Relaxed surfaces of NaCoMn2S4 (Pmn21)

Miller indices refer to the conventional cell with roughly a = 7.8 Å, b = 7.0 Å, c = 6.5 Å. A slab's termination, or an adsorbate's site, needn't be the most stable one. Unless it was free, the lattice is the bulk crystal's, which may come from another functional.

A (230) slab (12 Co, 24 Mn, 12 Na and 48 S atoms, net moment 72 μB), relaxed in r2SCAN with the first 39 atoms held:
96
Lattice="6.3856 0 0 0 27.756 0 0 0 28.6251" pbc="T T F"
Co 6.374 4.151 11.545
S 4.063 10.765 11.527
S 0.87 6.188 11.616
S 0.469 13.418 11.572
S 4.161 4.265 11.753
S 0.969 9.613 13.073
S 4.063 7.69 13.21
S 3.662 0.46 13.254
S 0.87 3.113 13.299
Co 3.181 9.727 13.281
Na 0.049 0.528 13.377
Mn 3.217 2.808 13.377
Mn 0.024 7.46 13.424
Mn 3.217 16.736 13.35
Mn 0.024 21.387 13.397
Na 3.242 23.668 13.397
Co 6.374 14.469 13.493
S 4.063 21.083 13.475
S 0.469 23.736 13.52
S 0.87 16.505 13.564
S 4.161 14.583 13.701
S 0.969 19.931 15.021
S 3.662 10.778 15.201
S 0.87 13.431 15.246
S 4.063 18.008 15.158
Co 3.181 20.044 15.229
Mn 0.024 3.949 15.344
Na 3.242 6.23 15.344
Na 0.049 10.845 15.325
Mn 3.217 13.126 15.325
Mn 3.217 27.054 15.298
S 4.063 3.644 15.423
Mn 0.024 17.777 15.372
Co 6.374 24.787 15.441
S 0.469 6.297 15.468
S 0.87 26.823 15.512
S 4.161 24.9 15.649
S 0.969 2.492 16.969
S 4.063 0.57 17.105
S 0.794 27.621 7.442
Na 5.961 25.182 7.49
S 3.196 25.018 7.56
Mn 2.368 26.754 8.798
S 3.577 7.379 9.315
Mn 6.314 0.816 9.357
Na 3.182 3.161 9.415
Na 6.334 7.754 9.45
S 0.921 10.358 9.401
Mn 3.153 23.712 9.48
S 4 0.523 9.553
S 0.751 23.567 9.584
S 0.392 3.032 9.716
S 4.03 21.532 9.717
Mn 2.901 9.437 10.036
Co 6.073 21.848 10.3
S 1.055 27.011 10.913
S 4.041 25.085 11.238
Na 0.015 17.743 11.256
S 3.607 17.794 11.303
Mn 3.226 6.399 11.404
Mn 0.053 11.131 11.405
Na 3.259 13.418 11.36
S 0.854 20.402 11.386
Mn 0.018 24.864 11.435
Co 3.299 27.185 11.353
Mn 3.248 20.088 11.468
Co 2.937 2.166 16.378
Co 6.072 7.743 16.905
Na 0.052 21.179 17.195
S 3.651 21.156 17.156
S 0.828 23.773 17.24
Mn 0.055 0.328 17.331
Mn 3.176 9.715 17.309
S 4.114 13.993 17.34
Mn 0.088 14.312 17.307
Mn 3.188 23.521 17.313
Na 3.3 16.595 17.387
S 0.516 16.678 17.43
S 4.075 7.636 17.53
S 0.797 9.48 17.615
Co 2.968 12.63 18.599
Mn 6.119 11.206 18.822
Co 6.122 18.117 18.862
S 0.915 13.156 19.208
Mn 0.073 24.862 19.211
S 3.906 10.763 19.293
Mn 3.237 20.096 19.255
S 4.077 24.483 19.306
S 0.416 27.147 19.407
S 4.136 18.028 19.538
S 0.862 19.858 19.541
Na 3.204 27.121 19.481
Co 2.989 23.056 20.509
Mn 6.226 21.622 20.693
S 0.954 23.6 21.068
S 3.997 21.242 21.179

A (100) slab (4 Co, 8 Mn, 4 Na and 16 S atoms, net moment 24 μB), relaxed in r2SCAN with the first 11 atoms held:
32
Lattice="6.3856 0 0 0 6.661 0 0 0 29.3008" pbc="T T F"
S 4.063 4.39 13.221
Mn 3.217 2.194 13.469
Mn 0.024 4.467 13.526
S 0.87 2.271 13.774
Co 6.374 1.231 15.527
S 4.161 1.468 15.527
Na 3.242 5.562 15.527
S 0.469 5.703 15.527
S 0.87 2.271 17.279
Mn 0.024 4.467 17.528
Mn 3.217 2.194 17.584
Na 3.305 5.481 7.309
S 4.131 1.439 7.455
S 0.48 5.644 7.472
Co 6.106 0.894 8.024
S 0.949 2.348 9.056
Mn 0.031 4.501 9.423
Mn 3.285 2.165 9.461
S 4.071 4.382 9.71
Na 0.104 1.153 11.425
S 3.68 0.953 11.476
S 0.974 5.213 11.48
Co 3.189 5.428 11.46
S 4.126 4.425 18.212
Na 6.142 0.87 19.477
S 0.911 5.101 19.619
S 3.342 1.226 19.742
Co 3.053 5.667 19.912
Mn 5.326 3.939 20.445
Mn 2.072 3.096 20.8
S 0.062 2.415 21.672
S 3.624 4.626 21.764
